Relaxed structures: R-3m RbSmS2(10-14) on Pm-3m BaSnO3(110)

2 cells of RbSmS2(10-14) on 3 of BaSnO3(110), with [1-210] along [001]; the film is strained by −0.4% and −2.9% in the plane and +1.0% along its normal. The learned potential PET-MAD placed the film on the substrate, for up to three pairs of terminations. DFT then relaxed up to 6 Å on each side of the interface, with the rest of the substrate held and the rest of the film rigid, and the same atoms of each slab alone.

The interface (21 Ba, 63 O, 12 Rb, 24 S, 12 Sm and 21 Sn atoms), relaxed in r2SCAN+rVV10:
153
Lattice="4.1233 0 0 0 17.4936 0 0 0 51.2" pbc="T T F"
O 2.063 4.47 6.837
O 2.063 10.302 6.837
O 2.063 16.133 6.837
Ba 0.001 5.684 7.845
Ba 0.001 11.515 7.845
Ba 0.001 17.346 7.845
O 0.001 2.621 7.989
O 0.001 8.452 7.989
O 0.001 14.284 7.989
Sn 2.063 2.974 8.086
Sn 2.063 8.805 8.086
Sn 2.063 14.636 8.086
O 2.062 1.304 9.285
O 2.062 7.136 9.285
O 2.062 12.967 9.285
O 2.058 4.23 9.657
O 2.058 10.061 9.657
O 2.058 15.892 9.657
O 4.123 0.017 10.916
Sn 2.061 5.826 10.92
O 4.123 5.848 10.916
Sn 2.061 11.657 10.92
O 4.123 11.679 10.916
Sn 2.061 17.488 10.92
Ba 4.121 2.889 10.967
Ba 4.121 8.72 10.967
Ba 4.121 14.551 10.967
O 2.062 1.458 12.389
O 2.062 4.373 12.389
O 2.062 7.289 12.389
O 2.062 10.205 12.389
O 2.062 13.12 12.389
O 2.062 16.036 12.389
Ba 0 0 13.847
O 0 2.916 13.847
Sn 2.062 2.916 13.847
Ba 0 5.831 13.847
O 0 8.747 13.847
Sn 2.062 8.747 13.847
Ba 0 11.662 13.847
O 0 14.578 13.847
Sn 2.062 14.578 13.847
O 2.062 1.458 15.305
O 2.062 4.373 15.305
O 2.062 7.289 15.305
O 2.062 10.205 15.305
O 2.062 13.12 15.305
O 2.062 16.036 15.305
O 0 0 16.762
Sn 2.062 0 16.762
Ba 0 2.916 16.762
O 0 5.831 16.762
Sn 2.062 5.831 16.762
Ba 0 8.747 16.762
O 0 11.662 16.762
Sn 2.062 11.662 16.762
Ba 0 14.578 16.762
O 2.062 1.458 18.22
O 2.062 4.373 18.22
O 2.062 7.289 18.22
O 2.062 10.205 18.22
O 2.062 13.12 18.22
O 2.062 16.036 18.22
Ba 0 0 19.678
O 0 2.916 19.678
Sn 2.062 2.916 19.678
Ba 0 5.831 19.678
O 0 8.747 19.678
Sn 2.062 8.747 19.678
Ba 0 11.662 19.678
O 0 14.578 19.678
Sn 2.062 14.578 19.678
O 2.062 1.458 21.136
O 2.062 4.373 21.136
O 2.062 7.289 21.136
O 2.062 10.205 21.136
O 2.062 13.12 21.136
O 2.062 16.036 21.136
O 0 0.042 22.538
Ba 0 2.891 22.51
O 0 5.876 22.594
Sn 2.062 5.854 22.634
Ba 0 8.727 22.594
O 0 11.652 22.593
Sn 2.062 11.666 22.596
Ba 0 14.586 22.557
Sn 2.062 17.465 22.585
O 2.062 15.897 23.835
O 2.062 10.089 23.924
O 2.062 4.331 23.959
O 2.062 1.256 24.182
O 2.062 12.97 24.218
O 2.062 7.16 24.324
O 0 2.732 25.307
Sn 2.062 2.87 25.312
O 0 14.478 25.279
Sn 2.062 14.658 25.418
Sn 2.062 8.861 25.508
O 0 8.511 25.63
Ba 0 11.664 25.562
Ba 0 5.579 25.835
Ba 0 17.401 25.773
O 2.062 16.165 26.645
O 2.062 10.386 26.788
O 2.062 4.037 26.85
S 4.123 13.231 28.313
Sm 2.061 11.418 28.945
S 0 1.221 29.049
Sm 2.061 3.248 29.031
S 0 5.087 29.05
Rb 2.061 7.417 29.225
Rb 2.061 15.871 29.212
S 0 9.682 29.439
S 2.061 11.828 31.791
S 2.061 3.047 31.879
Sm 0 1.186 32.033
Rb 0 14.283 32.062
Rb 0 5.56 32.218
Sm 0 9.937 32.153
S 2.061 16.797 32.316
S 2.061 8.06 32.384
S 0 1.17 34.952
S 0 9.917 34.952
Rb 2.062 3.749 35.163
Sm 2.061 8.124 35.16
Rb 2.062 12.496 35.163
Sm 2.061 16.871 35.16
S 4.122 6.329 35.374
S 4.122 15.076 35.374
S 2.062 8.07 38.021
S 2.062 16.816 38.021
Rb 0 1.902 38.231
Sm 4.123 6.277 38.229
Rb 0 10.649 38.231
Sm 4.123 15.024 38.229
S 2.061 4.482 38.443
S 2.061 13.229 38.443
S 0.001 6.332 41.01
S 0.001 15.079 41.01
Rb 2.064 0.079 41.241
Sm 2.061 4.534 41.226
Rb 2.064 8.826 41.241
Sm 2.061 13.281 41.226
S 4.122 2.65 41.353
S 4.122 11.397 41.353
Sm 4.121 2.571 43.985
S 2.063 4.46 43.976
Sm 4.121 11.317 43.985
S 2.063 13.207 43.976
S 2.062 0.884 44.431
S 2.062 9.631 44.431
Rb 0.004 7.015 44.481
Rb 0.004 15.762 44.481

The strained slab of R-3m RbSmS2(10-14) alone (12 Rb, 24 S and 12 Sm atoms), relaxed in r2SCAN+rVV10:
48
Lattice="4.1233 0 0 0 17.4936 0 0 0 28.8" pbc="T T F"
Rb 2.063 7.524 6.513
Rb 2.063 16.271 6.513
S 0.001 4.966 6.571
S 0.001 13.713 6.571
S 0.002 1.288 7.001
Sm 2.063 3.218 6.994
S 0.002 10.034 7.001
Sm 2.063 11.965 6.994
S 2.063 3.143 9.681
S 2.063 11.89 9.681
Sm 0.001 1.21 9.804
Rb 0.001 5.665 9.819
Sm 0.001 9.956 9.804
Rb 0.001 14.412 9.819
S 2.063 8.118 10.014
S 2.063 16.864 10.014
S 0.002 1.242 12.655
S 0.002 9.989 12.655
Rb 2.063 3.822 12.865
Sm 2.062 8.196 12.863
Rb 2.063 12.568 12.865
Sm 2.062 16.943 12.863
S 0 6.401 13.077
S 0 15.148 13.077
S 2.063 8.142 15.724
S 2.063 16.889 15.724
Rb 0.001 1.974 15.934
Sm 0.001 6.349 15.932
Rb 0.001 10.721 15.934
Sm 0.001 15.096 15.932
S 2.062 4.554 16.145
S 2.062 13.301 16.145
S 0.002 6.404 18.712
S 0.002 15.151 18.712
Rb 2.065 0.152 18.944
Sm 2.062 4.606 18.929
Rb 2.065 8.899 18.944
Sm 2.062 13.353 18.929
S 0 2.723 19.056
S 0 11.469 19.056
Sm 4.122 2.643 21.688
S 2.064 4.532 21.678
Sm 4.122 11.39 21.688
S 2.064 13.279 21.678
S 2.063 0.957 22.134
S 2.063 9.703 22.134
Rb 0.005 7.087 22.184
Rb 0.005 15.834 22.184
